Relaxed point defects in FeOsTaAl (F-43m)

Each is one defect in a periodic cell, named by the atoms that it adds and removes. Nearby atoms may have rearranged, and its site needn't be the most stable one. Unless it was free, the lattice is the bulk crystal's, which may come from another functional.

One Fe vacancy (Al16Fe15Os16Ta16), relaxed in r2SCAN:
63
Lattice="6.0555 6.0555 -6.0555 -6.0555 6.0555 -6.0555 -6.0555 6.0555 6.0555" pbc="T T T"
Ta -3.022 9.089 -9.085
Al 0.002 9.086 -9.085
Fe -1.514 7.572 -7.569
Os 1.514 7.569 -7.569
Fe -4.539 10.597 -7.569
Os -1.495 10.616 -7.589
Al -0.002 6.057 -6.054
Ta 0.001 9.089 -6.061
Al -6.054 12.109 -6.054
Ta -3.022 12.112 -6.061
Al -6.046 6.065 -6.046
Ta -3.069 6.097 -6.014
Ta -6.014 9.042 -6.014
Al -3.037 9.074 -6.046
Fe -1.514 4.542 -4.539
Os 1.514 4.542 -4.542
Os -1.495 7.569 -4.542
Fe 1.514 7.569 -4.542
Os 4.523 7.569 -4.542
Fe -7.569 10.597 -4.539
Os -4.542 10.616 -4.542
Fe -1.514 10.597 -4.544
Fe -4.542 13.625 -4.542
Os -4.542 16.634 -4.542
Ta -6.014 6.097 -3.069
Ta -3.069 9.042 -3.069
Ta -3.022 3.026 -3.022
Al 0.002 3.026 -3.026
Al -3.037 6.065 -3.037
Ta 0.001 6.05 -3.022
Al 3.03 6.057 -3.029
Ta -9.085 9.089 -3.022
Al -6.046 9.074 -3.037
Al -0.002 9.082 -3.029
Ta -6.061 12.112 -3.022
Al -3.029 12.109 -3.029
Ta -0.005 12.106 -3.029
Fe -4.539 4.542 -1.514
Os -1.495 4.522 -1.495
Fe -7.569 7.572 -1.514
Os -4.542 7.569 -1.495
Fe -1.514 7.567 -1.514
Os 1.514 7.569 -1.514
Os -7.589 10.616 -1.495
Fe -4.544 10.597 -1.514
Os -1.533 10.578 -1.533
Fe 1.511 10.598 -1.513
Fe -1.513 13.622 -1.513
Al -3.026 3.026 0.002
Al -6.054 6.057 -0.002
Ta -3.022 6.05 0.001
Al -9.085 9.086 0.002
Ta -6.061 9.089 0.001
Al -3.029 9.082 -0.002
Ta -0.005 9.082 -0.005
Ta -3.029 12.106 -0.005
Os -4.542 4.542 1.514
Os -7.569 7.569 1.514
Fe -4.542 7.569 1.514
Os -1.514 7.569 1.514
Fe -1.513 10.598 1.511
Al -3.029 6.057 3.03
Os -4.542 7.569 4.523
